Relaxed structures from a DFT study of W on Al's site in GaAl7N8 (Cm)

They can include metastable forms and reference structures, such as a clean host or a free molecule. Learned potentials proposed many of the starting structures, and made any amorphous part.

A periodic cell (Al27Ga4N32W, charge -1), relaxed in r2SCAN:
64
Lattice="-5.0094 -6.2314 -5.3961 5.0094 -6.2314 5.3961 -5.0098 -6.2314 5.3975" pbc="T T T"
Al -5.025 -7.8 -2.685
Al -2.49 -9.353 -1.79
N -4.384 -9.348 -1.828
Al -2.556 -6.261 -1.753
N -4.444 -6.243 -1.791
N -7.053 -9.097 -0.147
Ga -9.971 -12.43 0.007
Ga -5.105 -9.375 0.007
N -1.874 -9.358 -0.003
N -1.982 -6.252 0.036
Ga -0.037 -6.22 -0.001
N -1.913 -3.101 0.036
Al -0.011 -3.11 0.006
W -6.988 -10.891 0.904
Al -2.492 -10.906 0.906
N 0.72 -10.85 0.908
N -4.404 -7.779 0.917
Al -2.513 -7.828 0.904
N 0.572 -7.786 0.937
Al -2.517 -4.673 0.907
N 0.583 -4.635 0.935
N 0.589 -1.594 0.932
N -4.362 -10.992 0.964
N -6.928 -14.01 2.703
Al -5.026 -13.993 2.685
N -1.905 -13.996 2.671
Al -4.996 -10.901 2.741
N -1.865 -10.899 2.697
Al 0.053 -10.899 2.674
Al -5.024 -7.816 2.688
N -1.907 -7.816 2.683
Al -0.017 -7.783 2.709
N -1.925 -4.669 2.709
Al -0.018 -4.668 2.731
N -6.865 -10.92 2.963
Al -2.575 -15.536 3.52
N -4.411 -6.24 3.532
N -4.463 -15.57 3.551
N -4.37 -12.471 3.579
Al -2.478 -12.454 3.598
Al -2.499 -9.354 3.597
N -4.395 -9.338 3.615
N 0.609 -9.333 3.57
Al 2.491 -9.325 3.646
Al -2.527 -6.266 3.552
N 0.61 -6.23 3.586
Al 2.505 -6.226 3.594
N -1.872 -6.451 5.283
Al -4.946 -15.574 5.394
Al -0.012 -12.476 5.408
N -1.913 -12.419 5.408
N -1.965 -9.378 5.403
Ga -0.019 -9.348 5.406
Al 0.001 -6.247 5.376
N 3.084 -6.224 5.382
Al -2.562 -13.941 6.306
Al -2.533 -10.902 6.311
N 0.605 -10.942 6.313
Al -2.544 -7.837 6.306
N 0.623 -7.764 6.314
Al 2.51 -7.763 6.294
N -1.918 -14.024 8.096
N -1.913 -10.908 8.092
Al -0.02 -10.91 8.086

A periodic cell (Al27Ga4N32W, charge -1, atomic moments summing to 1.6 μB), relaxed in r2SCAN:
64
Lattice="-5.0094 -6.2314 -5.3961 5.0094 -6.2314 5.3961 -5.0098 -6.2314 5.3975" pbc="T T T"
Al -5.009 -7.79 -2.687
Al -7.509 -9.355 -1.801
N -4.386 -9.346 -1.845
Al -2.508 -9.329 -1.825
N -4.432 -6.219 -1.781
Al -2.508 -6.222 -1.822
Al -2.477 -3.125 -1.811
Al -4.918 -12.446 0.004
Ga -4.989 -9.38 0.004
N -6.918 -9.33 -0.032
N -1.969 -9.272 -0.034
Al -0.102 -9.191 -0.04
Al -5.009 -6.235 0.028
N -1.971 -6.216 -0.001
Ga -0.018 -6.195 -0.003
N -1.896 -3.116 0.005
W -8.016 -10.973 0.891
N -4.299 -10.93 0.926
Al -2.376 -10.88 0.92
N -4.409 -7.764 0.92
Al -2.532 -7.761 0.913
N 0.611 -7.763 0.92
Al -2.509 -4.66 0.901
N 0.621 -4.641 0.923
N 0.616 -1.657 0.944
N 0.132 -10.663 1.036
N -6.896 -14.011 2.702
Al -5 -13.999 2.691
N -1.892 -14.014 2.712
Al -4.969 -10.908 2.68
Al -5.013 -7.802 2.689
N -1.887 -7.793 2.692
Al 0.014 -7.776 2.711
N -1.888 -4.664 2.684
Al 0.013 -4.669 2.701
N -6.843 -10.919 2.751
N -1.963 -10.893 2.792
Al -0.098 -10.857 2.857
N -4.369 -6.251 3.49
N -4.421 -15.562 3.601
N -4.386 -12.467 3.572
Al -2.507 -12.475 3.63
N -4.418 -9.338 3.604
Al -2.528 -9.315 3.627
N 0.626 -9.314 3.618
Al -2.463 -6.218 3.613
N 0.644 -6.218 3.582
Al 2.537 -6.227 3.598
N -1.746 -6.31 5.34
N -1.9 -12.464 5.422
Al -5.007 -9.363 5.398
N -1.949 -9.336 5.421
Ga -0.001 -9.307 5.439
Ga -4.9 -6.268 5.378
N 3.123 -6.233 5.389
Al -2.499 -14.042 6.311
Al -2.498 -10.901 6.311
N 0.609 -10.923 6.324
Al 2.555 -7.779 6.302
Al -2.494 -7.735 6.303
N 0.671 -7.747 6.342
N -1.895 -14.021 8.1
N -1.885 -10.896 8.104
Al 0.009 -10.905 8.104

A periodic cell (Al27Ga4N32W, charge -3), relaxed in r2SCAN:
64
Lattice="-5.0094 -6.2314 -5.3961 5.0094 -6.2314 5.3961 -5.0098 -6.2314 5.3975" pbc="T T T"
Al -5.031 -7.822 -2.686
Al -2.564 -6.156 -2.001
N -4.374 -9.377 -1.862
Al -2.477 -3.149 -1.853
Al -2.498 -9.316 -1.841
Al -7.522 -9.411 -1.741
N -4.482 -6.283 -1.729
N -1.949 -9.25 -0.066
N -2.002 -6.211 -0.072
Al -4.906 -12.442 -0.01
Ga -4.98 -9.411 0.003
N -6.88 -9.322 -0.011
Al -5.026 -6.257 0.047
Ga -0.053 -6.221 -0.045
N -1.913 -3.129 -0.025
W -8.182 -11 0.887
N -4.215 -10.945 0.91
Al -2.23 -10.884 0.914
N -4.391 -7.786 0.909
Al -2.521 -7.75 0.878
N 0.61 -7.779 0.902
Al -2.517 -4.672 0.866
N 0.612 -4.677 0.897
N 0.567 -1.746 0.945
N -0.033 -10.741 0.974
N -6.883 -14.013 2.688
Al -5.001 -13.991 2.661
N -1.909 -14.049 2.72
N -6.753 -10.864 2.742
Al -4.927 -10.907 2.653
Al -5.014 -7.841 2.656
N -1.893 -7.772 2.671
Al 0.001 -7.778 2.696
N -1.887 -4.669 2.651
Al 0.009 -4.687 2.679
N -1.928 -10.894 2.824
Al -0.018 -10.907 2.831
N -4.399 -6.286 3.416
N -4.43 -15.551 3.549
N -4.354 -12.478 3.552
Al -2.476 -12.487 3.632
N -4.383 -9.341 3.596
Al -2.498 -9.3 3.63
N 0.618 -9.31 3.614
N 0.659 -6.226 3.558
Al 2.543 -6.237 3.583
Al -2.495 -6.171 3.652
Al -5.069 -15.46 5.324
Ga -4.882 -6.344 5.333
N -1.707 -6.317 5.302
N -1.916 -12.468 5.443
Al -5.027 -9.409 5.369
N -1.98 -9.302 5.441
Ga -0.036 -9.292 5.434
N 3.125 -6.281 5.361
Al -2.495 -14.073 6.298
Al -2.506 -10.888 6.298
N 0.598 -10.923 6.308
Al 2.566 -7.804 6.3
N 0.69 -7.745 6.323
Al -2.555 -7.598 6.322
N -1.898 -14.026 8.087
N -1.888 -10.897 8.092
Al 0.007 -10.908 8.092

A periodic cell (Al27Ga4N32W, charge -2, atomic moments summing to 0.8 μB), relaxed in r2SCAN:
64
Lattice="-5.0094 -6.2314 -5.3961 5.0094 -6.2314 5.3961 -5.0098 -6.2314 5.3975" pbc="T T T"
Al -5.023 -7.815 -2.688
N -4.37 -9.368 -1.861
Al -2.539 -6.181 -1.936
Al -7.511 -9.383 -1.772
Al -2.494 -9.325 -1.842
N -4.463 -6.258 -1.751
Al -2.47 -3.127 -1.827
N -1.938 -9.271 -0.062
N -1.985 -6.217 -0.053
Al -4.931 -12.435 -0.013
Ga -4.971 -9.395 -0.001
N -6.866 -9.316 -0.034
Al -5.016 -6.253 0.035
Ga -0.036 -6.221 -0.034
N -1.91 -3.122 -0.01
W -8.094 -11.004 0.862
N -4.25 -10.942 0.911
Al -2.291 -10.885 0.913
N -4.386 -7.774 0.914
Al -2.515 -7.766 0.874
N 0.621 -7.781 0.901
Al -2.514 -4.671 0.871
N 0.615 -4.673 0.901
N 0.579 -1.731 0.942
N 0.058 -10.725 1.034
N -6.892 -14.012 2.68
Al -5.006 -13.999 2.667
N -1.906 -14.033 2.708
N -6.807 -10.867 2.745
Al -4.959 -10.903 2.655
Al -5.012 -7.822 2.666
N -1.883 -7.797 2.663
Al 0.015 -7.79 2.689
N -1.888 -4.672 2.656
Al 0.013 -4.682 2.681
N -1.959 -10.899 2.811
Al -0.084 -10.9 2.861
N -4.378 -6.268 3.449
N -4.425 -15.56 3.559
N -4.38 -12.473 3.55
Al -2.503 -12.487 3.627
N -4.405 -9.339 3.594
Al -2.52 -9.312 3.622
N 0.626 -9.328 3.604
Al -2.47 -6.22 3.586
N 0.645 -6.23 3.563
Al 2.535 -6.232 3.582
Al -5.059 -15.47 5.341
N -1.755 -6.299 5.292
N -1.907 -12.466 5.425
Al -5.024 -9.404 5.377
N -1.968 -9.314 5.424
Ga -0.023 -9.303 5.427
Ga -4.902 -6.344 5.355
N 3.12 -6.264 5.367
Al -2.484 -14.063 6.291
Al -2.503 -10.896 6.296
N 0.602 -10.925 6.306
Al 2.547 -7.792 6.296
Al -2.54 -7.663 6.302
N 0.665 -7.742 6.316
N -1.896 -14.019 8.087
N -1.885 -10.901 8.088
Al 0.01 -10.908 8.086

A periodic cell (Al27Ga4N32W, charge -2, atomic moments summing to 2.3 μB), relaxed in r2SCAN:
64
Lattice="-5.0094 -6.2314 -5.3961 5.0094 -6.2314 5.3961 -5.0098 -6.2314 5.3975" pbc="T T T"
Al -5.03 -7.817 -2.694
N -4.384 -9.371 -1.859
Al -2.54 -6.212 -1.877
Al -7.536 -9.38 -1.79
Al -2.506 -9.33 -1.836
N -4.461 -6.255 -1.771
Al -2.475 -3.131 -1.811
N -6.903 -9.266 -0.064
N -1.961 -9.266 -0.058
Al -0.069 -9.248 -0.059
Ga -4.991 -9.388 -0.008
N -1.988 -6.226 -0.028
Ga -0.037 -6.222 -0.033
Al -0.016 -3.161 -0.019
N -1.911 -3.125 -0.004
W -7.91 -11.044 0.852
N -4.271 -10.935 0.913
Al -2.301 -10.882 0.908
N -4.407 -7.772 0.906
Al -2.531 -7.77 0.893
N 0.612 -7.784 0.897
Al -2.516 -4.671 0.883
N 0.61 -4.669 0.899
N 0.571 -1.713 0.939
N 0.113 -10.69 1.009
N -6.901 -14.017 2.686
Al -5.011 -14.004 2.664
N -1.909 -14.029 2.701
Al -4.957 -10.912 2.668
Al -5.021 -7.822 2.667
N -1.895 -7.788 2.678
Al 0.006 -7.791 2.688
N -1.891 -4.673 2.663
Al 0.007 -4.687 2.681
N -6.812 -10.903 2.792
N -1.957 -10.896 2.797
Al -0.067 -10.898 2.801
N -4.403 -6.271 3.446
N -4.443 -15.561 3.558
N -4.381 -12.48 3.55
Al -2.5 -12.483 3.618
N -4.412 -9.343 3.592
Al -2.522 -9.316 3.618
N 0.627 -9.334 3.591
Al -2.499 -6.2 3.621
N 0.654 -6.233 3.557
Al 2.546 -6.236 3.584
N -1.705 -6.342 5.305
N -1.911 -12.45 5.418
Al -0.014 -12.476 5.417
N -1.968 -9.322 5.419
Ga -0.02 -9.31 5.415
Ga -4.849 -6.265 5.381
N 3.128 -6.254 5.369
Al 0.121 -6.22 5.381
Al -2.498 -14.03 6.287
Al -2.51 -10.893 6.296
N 0.601 -10.926 6.302
N 0.677 -7.757 6.317
Al 2.56 -7.787 6.293
Al -2.545 -7.692 6.301
N -1.904 -14.032 8.082
N -1.894 -10.901 8.087
Al 0 -10.91 8.084

A periodic cell (Al27Ga4N32W, charge -2, atomic moments summing to 3.7 μB), relaxed in r2SCAN:
64
Lattice="-5.0094 -6.2314 -5.3961 5.0094 -6.2314 5.3961 -5.0098 -6.2314 5.3975" pbc="T T T"
Al -5.024 -7.796 -2.703
N -4.369 -9.354 -1.879
Al -2.531 -6.209 -1.874
Al -2.499 -3.138 -1.854
Al -7.527 -9.378 -1.787
Al -2.492 -9.334 -1.831
N -4.456 -6.244 -1.774
N -6.845 -9.224 -0.088
Ga -4.958 -9.36 -0.014
N -1.955 -9.287 -0.043
Al -0.048 -9.3 -0.032
N -1.982 -6.229 -0.026
Ga -0.034 -6.223 -0.031
N -1.915 -3.113 -0.016
W -7.78 -10.971 0.896
N -4.301 -10.935 0.911
Al -2.364 -10.892 0.906
N 0.121 -10.838 0.923
N -4.389 -7.752 0.924
Al -2.515 -7.77 0.894
N 0.592 -7.799 0.902
Al -2.51 -4.667 0.871
N 0.605 -4.646 0.896
N 0.583 -1.626 0.911
N -6.893 -14.022 2.697
Al -5.004 -14.008 2.683
N -1.902 -14.028 2.687
Al -4.929 -10.907 2.691
Al -0.04 -10.899 2.743
Al -5.011 -7.804 2.684
N -1.903 -7.785 2.678
Al -0.01 -7.786 2.69
N -1.891 -4.669 2.656
Al 0.001 -4.674 2.676
N -1.946 -10.898 2.776
N -6.755 -10.905 2.857
N -4.401 -6.248 3.517
N 0.629 -6.224 3.549
N -4.433 -15.565 3.574
N -4.359 -12.484 3.558
Al -2.482 -12.486 3.621
N -4.392 -9.326 3.596
Al -2.508 -9.317 3.616
N 0.599 -9.334 3.584
Al -2.49 -6.197 3.617
Al 2.512 -6.239 3.566
N -1.724 -6.384 5.29
N -1.915 -12.46 5.428
Al -0.016 -12.473 5.417
Al -5.026 -9.36 5.373
N -1.975 -9.339 5.424
Ga -0.029 -9.325 5.414
Ga -5.007 -6.256 5.37
N 3.026 -6.266 5.36
Al 0.099 -6.233 5.379
Al -2.514 -14.066 6.302
Al -2.512 -10.905 6.298
N 0.604 -10.932 6.313
N 0.649 -7.767 6.326
Al 2.522 -7.804 6.293
Al -2.517 -7.718 6.307
N -1.892 -14.018 8.09
N -1.893 -10.905 8.09
Al 0.002 -10.904 8.094

A periodic cell (Al27Ga4N32W, atomic moments summing to 0.9 μB), relaxed in r2SCAN:
64
Lattice="-5.0094 -6.2314 -5.3961 5.0094 -6.2314 5.3961 -5.0098 -6.2314 5.3975" pbc="T T T"
Al -5.019 -7.792 -2.699
N -4.366 -9.347 -1.859
Al -2.475 -9.356 -1.808
N -4.443 -6.241 -1.789
Al -2.552 -6.276 -1.743
N -6.934 -9.159 -0.123
Ga -10.002 -12.444 0.003
N -1.907 -9.362 0.001
Ga -4.978 -9.292 -0.035
N -1.962 -6.25 0.034
Ga -0.016 -6.229 -0.004
N -1.91 -3.106 0.033
Al -0.008 -3.113 0.007
N -4.483 -10.939 0.924
Al -2.535 -10.906 0.903
N 0.661 -10.865 0.923
W -7.144 -10.838 0.916
Al -2.497 -7.81 0.914
N 0.598 -7.811 0.923
N -4.387 -7.746 0.929
Al -2.505 -4.675 0.911
N 0.597 -4.643 0.922
N 0.59 -1.592 0.924
N -6.919 -14.012 2.702
Al -5.018 -14.006 2.698
N -1.9 -14.005 2.68
N -1.901 -10.903 2.687
Al 0.019 -10.898 2.692
Al -5.02 -7.8 2.7
N -1.898 -7.815 2.689
Al -0.007 -7.792 2.702
N -1.91 -4.673 2.715
Al -0.005 -4.674 2.705
Al -4.994 -10.898 2.761
N -6.876 -10.935 2.933
Al -2.55 -15.549 3.522
N -4.407 -6.236 3.545
N -4.44 -15.575 3.582
N -4.368 -12.471 3.567
Al -2.478 -12.46 3.598
Al -2.504 -9.352 3.597
N -4.405 -9.335 3.61
N 0.607 -9.341 3.573
Al 2.486 -9.329 3.648
Al -2.523 -6.266 3.559
N 0.603 -6.23 3.583
Al 2.501 -6.229 3.589
N -1.884 -6.41 5.31
Al -4.988 -15.585 5.403
Al -0.006 -12.453 5.41
N -1.907 -12.436 5.405
N -1.963 -9.374 5.399
Ga -0.017 -9.348 5.409
Al -0.002 -6.271 5.367
N 3.047 -6.223 5.388
Al -2.537 -13.956 6.308
Al -2.52 -10.907 6.308
N 0.616 -10.933 6.319
Al -2.54 -7.837 6.304
N 0.621 -7.762 6.323
Al 2.508 -7.776 6.298
N -1.913 -14.033 8.096
N -1.901 -10.914 8.092
Al -0.008 -10.91 8.091

A periodic cell (Al27Ga4N32W, atomic moments summing to 2.4 μB), relaxed in r2SCAN:
64
Lattice="-5.0094 -6.2314 -5.3961 5.0094 -6.2314 5.3961 -5.0098 -6.2314 5.3975" pbc="T T T"
Al -5.011 -7.786 -2.693
N -4.382 -9.351 -1.849
Al -2.489 -9.36 -1.805
N -4.444 -6.233 -1.78
Al -2.535 -6.248 -1.841
N -6.963 -9.269 -0.057
N -1.925 -9.353 -0.004
Ga -5.021 -9.329 -0.02
N -1.974 -6.244 -0.011
Ga -0.024 -6.227 -0.006
N -1.896 -3.094 0.035
Al 0.008 -3.113 0.008
N -4.448 -10.942 0.929
Al -2.518 -10.895 0.912
N 0.494 -10.845 0.907
N -4.402 -7.76 0.927
Al -2.512 -7.798 0.888
N 0.609 -7.812 0.912
Al -2.503 -4.672 0.886
N 0.606 -4.642 0.916
N 0.597 -1.59 0.923
W -7.493 -11.082 1.029
N -6.881 -14.05 2.725
Al -4.997 -14.018 2.702
N -1.893 -14.007 2.698
N -1.921 -10.893 2.713
Al -0.022 -10.909 2.723
Al -5.004 -7.788 2.703
N -1.888 -7.812 2.665
Al 0.005 -7.795 2.688
N -1.901 -4.665 2.683
Al -0.001 -4.671 2.692
Al -4.935 -10.895 2.758
N -6.812 -10.863 2.917
Al -2.486 -6.25 3.52
N -4.413 -15.579 3.588
Al -2.515 -15.565 3.566
N -4.363 -12.475 3.571
Al -2.475 -12.465 3.614
N -4.389 -9.321 3.614
Al -2.496 -9.326 3.614
N 0.627 -9.347 3.562
N -4.383 -6.226 3.558
N 0.616 -6.232 3.564
Al 2.507 -6.222 3.575
Al 2.519 -9.294 3.658
N -1.815 -6.367 5.255
Al -5.031 -15.541 5.372
Al -0.002 -12.46 5.413
N -1.903 -12.442 5.415
N -1.963 -9.335 5.418
Ga -0.017 -9.343 5.406
Al 0.063 -6.264 5.36
Ga 4.984 -6.25 5.389
N 3.027 -6.224 5.389
Al -2.511 -13.992 6.296
Al -2.51 -10.895 6.304
N 0.615 -10.932 6.318
N 0.63 -7.764 6.322
Al 2.514 -7.781 6.318
Al -2.517 -7.748 6.338
N -1.895 -14.012 8.097
N -1.892 -10.909 8.093
Al 0.003 -10.901 8.094

A periodic cell (Al27Ga4N32W, charge +2, atomic moments summing to 0.9 μB), relaxed in r2SCAN:
64
Lattice="-5.0094 -6.2314 -5.3961 5.0094 -6.2314 5.3961 -5.0098 -6.2314 5.3975" pbc="T T T"
Al -5.016 -7.787 -2.697
Al -2.483 -9.361 -1.809
N -4.385 -9.345 -1.846
N -4.428 -6.232 -1.797
Al -2.545 -6.3 -1.746
N -6.978 -9.286 -0.057
N -1.97 -12.455 -0.002
N -1.913 -9.354 0.006
Ga -4.927 -9.309 -0.024
Al -0.022 -9.301 -0.022
N -1.956 -6.239 0.017
Ga -0.007 -6.222 0.004
N -1.897 -3.116 0.017
Al 0.006 -3.12 0.01
Ga -0.029 -0.036 -0.03
W -7.412 -10.866 0.909
N -4.464 -10.931 0.924
Al -2.52 -10.902 0.908
N 0.644 -10.863 0.925
N -4.398 -7.753 0.926
Al -2.497 -7.794 0.918
N 0.611 -7.818 0.923
Al -2.506 -4.674 0.905
N 0.611 -4.641 0.924
N 0.607 -1.58 0.922
N -6.913 -14.02 2.703
Al -5.012 -14.013 2.699
N -1.899 -14.014 2.694
Al -4.939 -10.906 2.746
N -1.908 -10.9 2.694
Al -5.008 -7.792 2.704
N -1.894 -7.802 2.704
Al 0.001 -7.793 2.703
N -1.901 -4.673 2.708
Al 0.002 -4.675 2.697
N -6.898 -10.941 2.772
Al -0.021 -10.895 2.751
Al -2.546 -15.564 3.502
Al -2.503 -6.247 3.543
N -4.43 -15.578 3.593
N -4.383 -12.469 3.568
Al -2.487 -12.466 3.599
N -4.416 -9.341 3.604
Al -2.51 -9.343 3.6
N 0.628 -9.347 3.565
N -4.386 -6.232 3.56
N 0.599 -6.233 3.586
Al 2.5 -6.223 3.583
Al 2.504 -9.301 3.65
N -1.901 -12.451 5.396
Al 0.001 -12.451 5.408
N -1.954 -9.354 5.393
Ga -0.006 -9.353 5.409
N -1.867 -6.28 5.387
Al 0.079 -6.266 5.377
Al -2.525 -13.94 6.325
Al -2.508 -10.905 6.301
N 0.615 -10.935 6.323
Al -2.524 -7.845 6.322
N 0.621 -7.767 6.323
Al 2.511 -7.791 6.304
N -1.899 -14.027 8.096
N -1.9 -10.913 8.093
Al -0.007 -10.909 8.092

A periodic cell (Al27Ga4N32W, charge +3), relaxed in r2SCAN:
64
Lattice="-5.0094 -6.2314 -5.3961 5.0094 -6.2314 5.3961 -5.0098 -6.2314 5.3975" pbc="T T T"
Al -5.031 -7.872 -2.727
Al -7.521 -9.36 -1.811
N -4.376 -9.35 -1.829
Al -2.483 -9.353 -1.813
Al -2.413 -6.255 -1.791
N -4.409 -6.234 -1.803
Al -2.391 -3.093 -1.784
N -6.982 -9.344 -0.004
Ga -5.022 -9.344 -0.006
N -1.898 -9.348 0.001
N -1.964 -6.234 0.004
Ga -0.005 -6.219 0.009
N -1.903 -3.111 0.009
Al 0.006 -3.131 0.012
Al -2.544 -10.897 0.818
Al -7.415 -10.911 0.881
N -4.407 -10.939 0.929
N 0.611 -10.874 0.92
N -4.393 -7.768 0.919
Al -2.505 -7.795 0.902
N 0.616 -7.827 0.924
Al -2.49 -4.669 0.912
N 0.614 -4.643 0.929
N 0.619 -1.587 0.922
N -6.904 -14.022 2.698
Al -5.003 -14.02 2.695
N -1.896 -14.019 2.701
N -6.946 -10.908 2.703
Al -5.015 -10.905 2.701
N -1.836 -10.895 2.7
W 0.046 -10.901 2.702
Al -5.006 -7.788 2.69
N -1.897 -7.795 2.699
Al -0.022 -7.707 2.669
N -1.892 -4.668 2.699
Al 0.002 -4.671 2.706
N -4.376 -6.229 3.545
N -4.412 -15.579 3.585
N -4.392 -12.455 3.555
Al -2.529 -12.534 3.639
N -4.429 -9.351 3.597
Al -2.555 -9.27 3.632
N 0.625 -9.34 3.56
Al -2.482 -6.218 3.589
N 0.598 -6.227 3.606
Al 2.496 -6.223 3.578
Al -5.027 -15.51 5.341
Ga -5.045 -6.316 5.329
N -1.901 -12.463 5.397
N -1.964 -9.35 5.394
N -1.908 -6.235 5.394
Al 0 -6.235 5.393
N 3.05 -6.228 5.394
Al -0.02 -12.472 5.483
Ga -0.039 -9.34 5.498
Al -2.502 -14.022 6.308
Al -2.513 -10.911 6.312
N 0.622 -10.939 6.313
Al -2.499 -7.779 6.306
Al 2.505 -7.792 6.301
N 0.619 -7.748 6.314
N -1.899 -14.013 8.099
N -1.894 -10.909 8.094
Al -0.002 -10.905 8.1

A periodic cell (Al27Ga4N32W, charge +1, atomic moments summing to 1.8 μB), relaxed in r2SCAN:
64
Lattice="-5.0094 -6.2314 -5.3961 5.0094 -6.2314 5.3961 -5.0098 -6.2314 5.3975" pbc="T T T"
Al -5.027 -7.852 -2.701
N -4.379 -9.367 -1.836
Al -2.488 -9.357 -1.81
Al -2.471 -6.282 -1.774
Al -2.439 -3.067 -1.771
N -4.388 -6.355 -1.729
N -6.956 -9.336 -0.012
Ga -5.007 -9.345 -0.006
N -1.909 -9.347 -0.003
N -1.946 -6.234 0.014
Ga 0.002 -6.224 0.007
N -1.889 -3.112 0.018
Al -5.025 -6.26 0.059
Al -7.466 -10.908 0.85
N 0.644 -10.872 0.778
N -4.415 -10.935 0.933
Al -2.518 -10.901 0.888
N -4.39 -7.777 0.934
Al -2.504 -7.796 0.908
N 0.608 -7.827 0.923
Al -2.501 -4.67 0.906
N 0.615 -4.644 0.927
N 0.609 -1.58 0.925
N -6.897 -14.028 2.695
Al -5.001 -14.012 2.696
N -1.902 -14.025 2.701
N -7.006 -10.909 2.703
Al -5.038 -10.909 2.705
N -1.915 -10.902 2.701
W 0.163 -10.895 2.701
Al -5.001 -7.793 2.698
N -1.902 -7.794 2.702
Al -0.017 -7.728 2.691
N -1.901 -4.67 2.7
Al -0.004 -4.671 2.7
N -4.379 -6.237 3.54
N -4.415 -15.572 3.572
Al -2.515 -15.58 3.586
N -4.4 -12.455 3.562
Al -2.5 -12.478 3.606
N -4.437 -9.356 3.599
Al -2.527 -9.332 3.601
N 0.662 -9.22 3.63
Al -2.489 -6.229 3.591
N 0.596 -6.211 3.596
Al 2.495 -6.221 3.581
Al -5.026 -15.539 5.345
Ga -5.041 -6.273 5.342
N -1.91 -12.466 5.404
Al -4.995 -9.354 5.41
N -1.97 -9.346 5.399
N -1.891 -6.241 5.39
Al 0.013 -6.231 5.393
N 3.042 -6.232 5.389
Ga -0.033 -9.322 5.457
Al -2.506 -14.023 6.303
Al -2.508 -10.911 6.307
N 0.609 -10.935 6.305
Al -2.506 -7.779 6.303
Al 2.504 -7.79 6.305
N 0.618 -7.744 6.325
N -1.887 -14.005 8.093
N -1.89 -10.909 8.093
Al 0.005 -10.907 8.093

A periodic cell (Al27Ga4N32W, charge -1), relaxed in r2SCAN:
64
Lattice="-5.0094 -6.2314 -5.3961 5.0094 -6.2314 5.3961 -5.0098 -6.2314 5.3975" pbc="T T T"
Al -5.049 -7.865 -2.685
N -4.391 -9.399 -1.841
Al -2.503 -9.346 -1.807
Al -2.565 -6.237 -1.804
Al -2.481 -3.101 -1.774
N -4.427 -6.491 -1.643
Al -4.989 -12.464 0.004
N -6.951 -9.352 -0.004
Ga -5.005 -9.364 0.002
N -1.927 -9.34 -0.006
N -1.947 -6.237 0
N -1.88 -3.124 0.022
Al -5.05 -6.284 0.069
Al -7.527 -10.925 0.893
N -4.37 -10.945 0.931
Al -2.458 -10.91 0.934
Al -2.517 -7.791 0.902
N 0.596 -7.833 0.923
Al -2.517 -4.681 0.887
N 0.608 -4.654 0.932
N 0.597 -1.591 0.932
N -4.399 -7.797 0.959
N -1.922 -14.054 2.7
N -6.9 -14.018 2.707
Al -5.008 -13.998 2.703
N -6.89 -10.887 2.702
Al -4.999 -10.912 2.707
N -1.822 -10.919 2.709
W 0.529 -10.924 2.708
Al -5 -7.819 2.715
N -1.912 -7.792 2.697
Al -0.03 -7.747 2.7
N -1.921 -4.682 2.698
Al -0.023 -4.686 2.696
N -4.389 -6.254 3.537
N -4.43 -15.565 3.563
Al -2.533 -15.594 3.601
N -4.357 -12.462 3.568
Al -2.437 -12.46 3.597
N -4.391 -9.362 3.614
Al -2.467 -9.378 3.588
Al -2.501 -6.241 3.604
N 0.587 -6.208 3.591
Al 2.485 -6.24 3.588
N 0.672 -9.133 3.688
Al -5.046 -15.553 5.346
Ga -5.014 -12.464 5.389
N -1.933 -12.479 5.435
Al -4.991 -9.361 5.407
N -1.986 -9.348 5.422
Ga -0.048 -9.329 5.443
N 3.025 -6.254 5.39
Ga 4.964 -6.266 5.355
N -1.881 -6.245 5.394
N -4.373 -17.104 6.051
Al -2.518 -14.051 6.32
Al -2.517 -10.918 6.317
N 0.593 -10.948 6.316
Al -2.519 -7.764 6.322
Al 2.492 -7.81 6.306
N 0.61 -7.749 6.337
N -1.881 -14.016 8.103
N -1.898 -10.914 8.106
Al -0.002 -10.914 8.104

A periodic cell (Al27Ga4N32W, charge -1, atomic moments summing to 1.7 μB), relaxed in r2SCAN:
64
Lattice="-5.0094 -6.2314 -5.3961 5.0094 -6.2314 5.3961 -5.0098 -6.2314 5.3975" pbc="T T T"
Al -5.037 -7.778 -2.726
N -4.392 -9.357 -1.865
Al -2.501 -9.352 -1.818
Al -2.428 -6.273 -1.776
Al -2.469 -3.103 -1.811
N -4.277 -6.451 -1.654
N -1.916 -9.351 -0.009
N -6.949 -9.335 -0.012
Ga -5.01 -9.323 -0.027
N -1.923 -6.238 0.032
N -1.894 -3.127 0.002
Ga -0.022 -12.441 0.069
N 0.682 -10.818 0.811
Al -7.48 -10.9 0.889
N -4.444 -10.94 0.881
Al -2.56 -10.912 0.863
Al -2.505 -7.8 0.917
N 0.619 -7.818 0.911
Al -2.495 -4.674 0.913
N 0.623 -4.642 0.916
N 0.629 -1.611 0.903
N -4.392 -7.765 0.95
N -1.94 -14.073 2.687
N -6.883 -14.041 2.689
Al -4.997 -14.044 2.67
N -6.909 -10.925 2.705
Al -4.983 -10.913 2.691
N -2.153 -10.88 2.674
Al -5.006 -7.777 2.718
N -1.899 -7.797 2.709
Al 0.008 -7.778 2.691
N -1.899 -4.683 2.71
Al -0.001 -4.671 2.693
W -0.117 -11.145 2.773
N -4.427 -15.579 3.584
Al -2.529 -15.601 3.594
N -4.413 -12.492 3.555
Al -2.504 -12.49 3.575
N -4.448 -9.338 3.604
Al -2.547 -9.33 3.608
N 0.7 -9.231 3.554
N -4.393 -6.235 3.574
Al -2.507 -6.238 3.601
N 0.59 -6.215 3.577
Al 2.492 -6.239 3.571
Ga -0.009 -9.41 5.314
Al -5.01 -15.559 5.377
Ga -4.997 -12.464 5.401
N -1.913 -12.474 5.393
Al 0.005 -12.451 5.434
Al -5.008 -9.352 5.398
N -1.966 -9.343 5.396
Al -0.003 -6.255 5.374
N -1.902 -6.241 5.393
N 3.027 -6.242 5.375
Al -2.5 -14.023 6.296
Al -2.494 -10.91 6.288
Al -2.495 -7.789 6.302
N 0.598 -7.781 6.292
Al 2.482 -7.811 6.284
N 0.632 -10.937 6.35
N -1.88 -14.007 8.078
N -1.899 -10.913 8.088
Al 0.003 -10.917 8.115
